Relaxed structures from a DFT study of gaseous RhCp(NCMe); name: (acetonitrile)(cyclopentadienyl)rhodium

They can include metastable forms and fragments. An ion may have rearranged or come apart. Learned potentials proposed many of the starting structures.

The neutral form of RhCp(NCMe) (7 C, 8 H, 1 N and 1 Rh atoms, triplet), relaxed in ωB97X-D3(BJ):
17
pbc="F F F"
Rh -0.739 0.021 0.464
C 0.185 2.142 0.218
C -0.538 1.841 -0.973
C -1.903 1.626 -0.621
C -2.027 1.794 0.795
C -0.731 2.114 1.311
H 1.25 2.362 0.283
H -0.122 1.788 -1.98
H -2.715 1.406 -1.314
H -2.954 1.755 1.367
H -0.492 2.332 2.352
C 2.103 -3.57 -0.415
C 1.194 -2.464 -0.12
N 0.484 -1.591 0.107
H 1.692 -4.182 -1.23
H 3.083 -3.175 -0.721
H 2.23 -4.198 0.478

The cation of RhCp(NCMe) (7 C, 8 H, 1 N and 1 Rh atoms, charge +1, doublet), relaxed in ωB97X-D3(BJ):
17
pbc="F F F"
Rh -0.838 0.061 0.518
C 0.224 1.903 0.265
C -0.534 1.588 -0.948
C -1.911 1.638 -0.632
C -2.005 1.862 0.782
C -0.699 2.138 1.31
H 1.31 1.978 0.331
H -0.102 1.391 -1.93
H -2.742 1.447 -1.311
H -2.934 1.898 1.354
H -0.46 2.386 2.344
C 2.09 -3.421 -0.447
C 1.181 -2.32 -0.152
N 0.466 -1.455 0.081
H 1.698 -4.001 -1.295
H 3.081 -3.02 -0.704
H 2.175 -4.072 0.435

The anion of RhCp(NCMe) (7 C, 8 H, 1 N and 1 Rh atoms, charge -1, doublet), relaxed in ωB97X-D3(BJ):
17
pbc="F F F"
Rh -0.248 0.061 0.472
C 0.046 2.407 0.219
C -0.459 1.892 -1.009
C -1.742 1.317 -0.757
C -2.024 1.476 0.635
C -0.92 2.155 1.238
H 1.012 2.894 0.36
H 0.05 1.922 -1.973
H -2.399 0.861 -1.498
H -2.939 1.166 1.142
H -0.838 2.443 2.287
C 1.884 -3.495 -0.371
C 1.779 -2.317 0.569
N 1.038 -1.368 0.504
H 1.164 -3.411 -1.211
H 2.905 -3.566 -0.78
H 1.691 -4.435 0.172

The neutral form of Rh(NCMe) (2 C, 3 H, 1 N and 1 Rh atoms, doublet), relaxed in ωB97X-D3(BJ):
7
pbc="F F F"
Rh -1.491 -1.741 0.978
C 0.271 0.561 -0.567
C -0.073 -0.384 0.522
N 0.243 -0.822 1.601
H 1.191 1.097 -0.328
H -0.542 1.275 -0.705
H 0.4 0.014 -1.502

The cation of Rh(NCMe) (2 C, 3 H, 1 N and 1 Rh atoms, charge +1, triplet), relaxed in ωB97X-D3(BJ):
7
pbc="F F F"
Rh -1.763 -2.548 1.761
C 0.539 0.778 -0.539
C -0.181 -0.26 0.181
N -0.747 -1.077 0.747
H 1.51 0.936 -0.067
H -0.039 1.704 -0.509
H 0.68 0.466 -1.575

The anion of Rh(NCMe) (2 C, 3 H, 1 N and 1 Rh atoms, charge -1, singlet), relaxed in ωB97X-D3(BJ):
7
pbc="F F F"
Rh -1.453 -1.729 0.974
C 0.26 0.555 -0.561
C -0.123 -0.415 0.506
N 0.278 -0.801 1.598
H 1.179 1.091 -0.3
H -0.548 1.274 -0.712
H 0.406 0.024 -1.505
